Relaxed surfaces of MgNb2O4 (Pnnm)

Miller indices refer to the conventional cell with roughly a = 5.0 Å, b = 10.2 Å, c = 2.9 Å. A slab's termination, or an adsorbate's site, needn't be the most stable one. Unless it was free, the lattice is the bulk crystal's, which may come from another functional.

A (010) slab (4 Mg, 8 Nb and 16 O atoms), relaxed in r2SCAN:
28
Lattice="5.0332 0 0 0 5.8484 0 0 0 25.3839" pbc="T T F"
Mg 2.556 4.386 7.665
O 3.398 2.975 8.699
O 3.398 5.798 8.699
O 0.972 1.462 8.84
O 0.977 4.386 8.758
Nb 4.282 1.462 9.944
Nb 4.293 4.386 10.009
Nb 1.771 0.019 10.103
Nb 1.771 2.905 10.103
O 3.52 0.015 11.288
O 3.52 2.91 11.288
O 0.822 1.462 11.412
O 0.848 4.386 11.426
Mg 0 0 12.692
Mg 0 2.924 12.692
O 4.186 1.462 13.957
O 4.212 4.386 13.972
O 1.513 2.939 14.096
O 1.513 5.834 14.096
Nb 3.262 2.944 15.281
Nb 3.262 5.829 15.281
Nb 0.74 1.462 15.375
Nb 0.751 4.386 15.439
O 4.062 4.386 16.544
O 4.057 1.462 16.626
O 1.635 0.051 16.685
O 1.635 2.873 16.685
Mg 2.477 1.462 17.719

A (010) slab (2 Mg, 4 Nb and 8 O atoms), relaxed in r2SCAN with the first 7 atoms held:
14
Lattice="2.9242 0 0 0 5.0332 0 0 0 24.1125" pbc="T T F"
Nb 1.462 4.299 9.964
Nb 0 1.782 10.118
O 0 3.536 11.284
O 1.462 0.837 11.421
Mg 0 0 12.692
O 1.462 4.196 13.963
O 0 1.497 14.1
Mg 1.462 2.484 7.384
O 0 3.363 8.65
O 1.462 1.009 8.783
Nb 0 3.238 15.299
Nb 1.462 0.751 15.424
O 0 1.611 16.542
O 1.462 4.07 16.478

A (110) slab (6 Mg, 12 Nb and 24 O atoms), relaxed in r2SCAN:
42
Lattice="2.9242 0 0 0 11.7378 0 0 0 29.3013" pbc="T T F"
Nb 1.462 9.837 7.472
O 0 11.277 7.573
O 0 8.942 8.788
O 1.462 6.207 9.386
Nb 0 10.938 9.618
O 1.462 0.804 9.963
Mg 1.462 8.1 10.083
Mg 0 2.327 10.34
O 1.462 3.732 10.251
Nb 0 5.301 10.478
O 1.462 10.051 10.849
O 0 7.266 11.371
Nb 1.462 0.08 11.994
O 0 1.595 12.179
O 0 4.958 12.563
Nb 1.462 6.463 12.736
O 0 11.004 13.382
O 1.462 8.276 13.834
Nb 0 1.237 14.233
O 1.462 2.831 14.516
Mg 0 4.317 14.651
Mg 1.462 10.185 14.651
O 1.462 5.802 14.785
Nb 0 7.396 15.068
O 1.462 0.357 15.467
O 0 9.367 15.919
Nb 1.462 2.17 16.565
O 0 3.675 16.738
O 0 7.038 17.123
Nb 1.462 8.553 17.307
O 0 1.367 17.93
O 1.462 10.32 18.452
Nb 0 3.332 18.823
O 1.462 4.901 19.05
Mg 0 6.307 18.961
Mg 1.462 0.533 19.218
O 1.462 7.83 19.338
Nb 0 9.433 19.683
O 1.462 2.426 19.915
O 0 11.429 20.513
O 0 9.094 21.728
Nb 1.462 10.534 21.83
